Relaxed surfaces of BaAgTiTaO6 (F-43m)

Miller indices refer to the conventional cell with roughly a = 7.9 Å. A slab's termination, or an adsorbate's site, needn't be the most stable one. Unless it was free, the lattice is the bulk crystal's, which may come from another functional.

A (211) slab (7 Ag, 7 Ba, 42 O, 7 Ta and 7 Ti atoms), relaxed in r2SCAN with the first 26 atoms held:
70
Lattice="5.6209 0 0 0 13.7682 0 0 0 27.165" pbc="T T F"
Ti 2.81 0 11.96
O 0 3.447 11.953
Ba 2.81 3.442 11.96
Ta 2.81 6.884 11.96
O 0 10.321 11.967
Ag 2.81 10.326 11.96
O 1.411 1.143 12.768
O 4.21 1.143 12.768
O 1.399 8.036 12.775
O 4.221 8.036 12.775
Ta 0 2.295 13.582
Ag 0 5.737 13.582
O 2.81 5.732 13.589
Ti 0 9.179 13.582
Ba 0 12.621 13.582
O 2.81 12.626 13.576
O 1.411 3.447 14.397
O 4.21 3.447 14.397
O 1.399 10.321 14.39
O 4.221 10.321 14.39
O 0 1.143 15.212
Ag 2.81 1.147 15.205
Ti 2.81 4.589 15.205
O 0 8.036 15.198
Ba 2.81 8.031 15.205
Ta 2.81 11.474 15.205
O 2.806 1.473 7.405
O 2.806 8.632 7.446
Ag 1.561 6.997 7.763
Ba 2.813 12.845 8.395
O 0.14 5.873 8.774
Ta 2.807 2.466 8.91
O 5.611 13.001 8.938
Ti 2.807 9.419 8.995
O 1.357 10.512 9.302
O 4.268 10.502 9.287
O 1.292 3.407 9.414
O 4.255 3.524 9.374
Ti 5.619 4.791 10.129
O 2.854 1.105 10.224
Ag 0.001 1.302 10.286
Ta 5.618 11.686 10.262
Ba 5.592 8.099 10.376
O 2.809 8.192 10.377
O 1.423 5.784 11.139
O 4.223 5.812 11.097
O 1.455 12.629 11.175
O 4.148 12.6 11.182
O 4.222 5.646 16.027
O 1.44 5.667 15.992
O 1.434 12.63 16.031
O 4.148 12.677 16.031
Ba 5.6 3.379 16.749
O 2.82 3.262 16.834
Ta 5.617 6.76 16.95
O 2.852 10.355 16.899
Ag 0.003 10.146 17.003
Ti 5.615 13.428 16.985
O 4.241 7.956 17.695
O 1.326 8.06 17.654
O 1.344 0.926 17.978
O 4.292 0.953 18.027
Ta 2.803 2.029 18.247
Ti 2.808 8.99 18.213
O 5.606 12.196 18.235
O 0.123 5.586 18.38
Ba 2.812 12.266 18.778
Ag 1.491 4.485 19.466
O 2.801 9.918 19.646
O 2.77 2.871 19.873

A (110) slab (4 Ag, 4 Ba, 24 O, 4 Ta and 4 Ti atoms), relaxed in r2SCAN with the first 16 atoms held:
40
Lattice="5.6209 0 0 0 7.9491 0 0 0 27.0534" pbc="T T F"
Ti 0 0 12.121
O 0 1.979 12.121
Ag 2.81 1.987 12.121
Ta 0 3.975 12.121
O 0 5.97 12.121
Ba 2.81 5.962 12.121
O 1.399 0 13.521
O 4.221 0 13.521
O 1.411 3.975 13.533
O 4.21 3.975 13.533
Ta 2.81 0 14.932
Ba 0 1.987 14.932
O 2.81 1.996 14.932
Ti 2.81 3.975 14.932
Ag 0 5.962 14.932
O 2.81 5.954 14.932
O 1.24 4.16 8.167
O 4.388 7.734 8.184
Ag 5.619 5.951 8.351
O 2.762 1.919 9.016
Ba 5.616 2.032 9.134
Ta 2.993 0.009 9.408
Ti 2.534 4.102 9.357
O 2.763 5.971 9.394
O 1.254 0.02 10.574
O 4.364 3.945 10.598
O 1.55 3.851 10.848
O 4.073 0.153 10.887
O 4.359 4.128 16.167
O 1.261 7.825 16.205
O 1.556 3.995 16.479
O 4.068 7.92 16.455
Ta 5.438 3.983 17.646
Ti 0.276 0.127 17.697
O 0.047 1.996 17.66
Ba 2.815 6.007 17.92
O 0.048 5.894 18.037
Ag 2.812 1.977 18.702
O 1.57 0.186 18.886
O 4.043 3.759 18.869

A (211) slab (7 Ag, 7 Ba, 42 O, 7 Ta and 7 Ti atoms), relaxed in r2SCAN with the first 30 atoms held:
70
Lattice="5.6209 0 0 0 13.7682 0 0 0 27.9796" pbc="T T F"
Ta 2.81 2.295 11.96
O 0 5.732 11.967
Ag 2.81 5.737 11.96
Ti 2.81 9.179 11.96
O 0 12.626 11.953
Ba 2.81 12.621 11.96
O 1.399 3.447 12.775
O 4.221 3.447 12.775
O 1.411 10.321 12.768
O 4.21 10.321 12.768
Ag 0 1.147 13.582
O 2.81 1.143 13.589
Ti 0 4.589 13.582
Ba 0 8.031 13.582
O 2.81 8.036 13.576
Ta 0 11.474 13.582
O 1.399 5.732 14.39
O 4.221 5.732 14.39
O 1.411 12.626 14.397
O 4.21 12.626 14.397
Ti 2.81 0 15.205
O 0 3.447 15.198
Ba 2.81 3.442 15.205
Ta 2.81 6.884 15.205
O 0 10.321 15.212
Ag 2.81 10.326 15.205
O 1.411 1.143 16.013
O 4.21 1.143 16.013
O 1.399 8.036 16.02
O 4.221 8.036 16.02
O 1.513 10.642 7.848
O 4.108 10.642 7.848
Ba 2.81 8.366 8.242
O 0 8.035 8.68
Ta 2.81 11.515 8.784
Ag 2.81 1.182 8.896
Ti 2.81 4.805 9.07
O 1.341 5.739 9.288
O 4.28 5.739 9.288
O 1.426 13.008 9.422
O 4.194 13.008 9.422
Ag 0 10.36 9.567
O 2.81 3.421 10.196
Ta 0 7.103 10.254
O 2.81 10.401 10.321
Ba 0 3.508 10.44
Ti 0 13.634 10.428
O 1.366 1.28 11.067
O 4.255 1.28 11.067
O 1.463 8.024 11.059
O 4.158 8.024 11.059
O 2.81 12.667 16.637
Ta 0 2.102 16.866
Ag 0 5.98 16.9
O 2.81 5.753 16.988
Ba 0 12.497 17.027
Ti 0 9.13 17.057
O 1.426 3.51 17.715
O 4.195 3.51 17.715
O 1.424 10.206 17.702
O 4.197 10.206 17.702
Ti 2.81 4.42 18.182
O 0 7.793 18.308
O 0 1.271 18.456
Ag 2.81 0.469 18.747
Ba 2.81 8.086 18.664
Ta 2.81 11.265 18.8
O 1.51 12.631 19.194
O 4.111 12.631 19.194
O 2.81 10.089 20.154

A (100) slab (3 Ag, 3 Ba, 18 O, 3 Ta and 3 Ti atoms), relaxed in r2SCAN with the first 10 atoms held:
30
Lattice="5.6209 0 0 0 5.6209 0 0 0 25.7446" pbc="T T F"
O 0 0 11.891
Ag 2.81 0 11.883
Ba 0 2.81 11.883
O 2.81 2.81 11.875
Ti 0 0 13.87
O 1.399 1.399 13.87
O 4.221 1.399 13.87
Ta 2.81 2.81 13.87
O 1.399 4.221 13.87
O 4.221 4.221 13.87
Ba 2.81 0 7.795
O 0 0 7.867
O 2.81 2.81 7.91
Ag 0 2.81 8.177
Ti 2.81 2.81 9.699
Ta 0 0 9.762
O 1.422 1.393 9.857
O 4.199 1.393 9.857
O 1.422 4.228 9.857
O 4.199 4.228 9.857
Ba 2.81 0 15.892
O 0 0 15.952
O 2.81 2.81 15.976
Ag 0 2.81 16.081
Ta 0 0 17.797
Ti 2.81 2.81 17.782
O 1.416 1.393 17.981
O 4.205 1.393 17.981
O 1.416 4.228 17.981
O 4.205 4.228 17.981

A (210) slab (6 Ag, 6 Ba, 36 O, 6 Ta and 6 Ti atoms), relaxed in r2SCAN with the first 30 atoms held:
60
Lattice="7.9491 0 0 -3.9745 8.8874 0 0 0 27.3646" pbc="T T F"
Ti 0 1.777 11.462
O 1.979 1.777 11.462
Ta 3.975 1.777 11.462
O 5.97 1.777 11.462
O 0 6.225 11.455
O 3.975 6.217 11.47
O 0 3.548 12.347
O 3.975 3.562 12.355
Ba -1.987 7.999 12.351
Ag 1.987 7.999 12.351
O 0 0.892 13.232
O 3.975 0.885 13.247
O -1.996 5.332 13.24
Ta 0 5.332 13.24
O 1.996 5.332 13.24
Ti 3.975 5.332 13.24
Ag 1.987 2.666 14.129
Ba 5.962 2.666 14.129
O 0 7.117 14.132
O 3.975 7.102 14.125
Ta 0 0 15.017
O 1.996 0 15.017
Ti 3.975 0 15.017
O 5.954 0 15.017
O 0 4.44 15.025
O 3.975 4.447 15.01
O 0 1.785 15.91
O 3.975 1.77 15.902
Ag -1.987 6.221 15.906
Ba 1.987 6.221 15.906
O 4.094 8.318 8.06
Ba 6.152 1.018 8.77
Ag 1.743 1.06 8.945
O 4.065 5.394 8.884
O 1.664 6.999 9.195
Ta 4.239 7.131 9.473
O -1.767 7.166 9.502
O 3.84 2.322 9.637
O -0.01 2.581 9.776
Ti 0.074 7.211 9.941
Ag 5.611 4.253 10.27
Ba 2.084 4.37 10.274
O 0.169 8.814 10.681
O 3.861 8.803 10.698
Ti 0.05 3.633 16.644
O 6.033 3.479 16.81
O 3.987 8.027 16.847
Ta 4.144 3.438 16.9
O 1.875 3.512 16.887
O -0.068 7.995 16.963
O 4.054 5.319 17.584
Ba 1.971 0.915 17.674
O -0.054 5.194 17.902
Ti 4.047 6.922 18.3
O 3.949 2.594 18.548
Ta 0.148 6.991 18.57
O 2.075 7 18.596
O -2.22 7.275 18.784
Ag 4.343 0.915 19.723
O 0.043 7.808 20.215
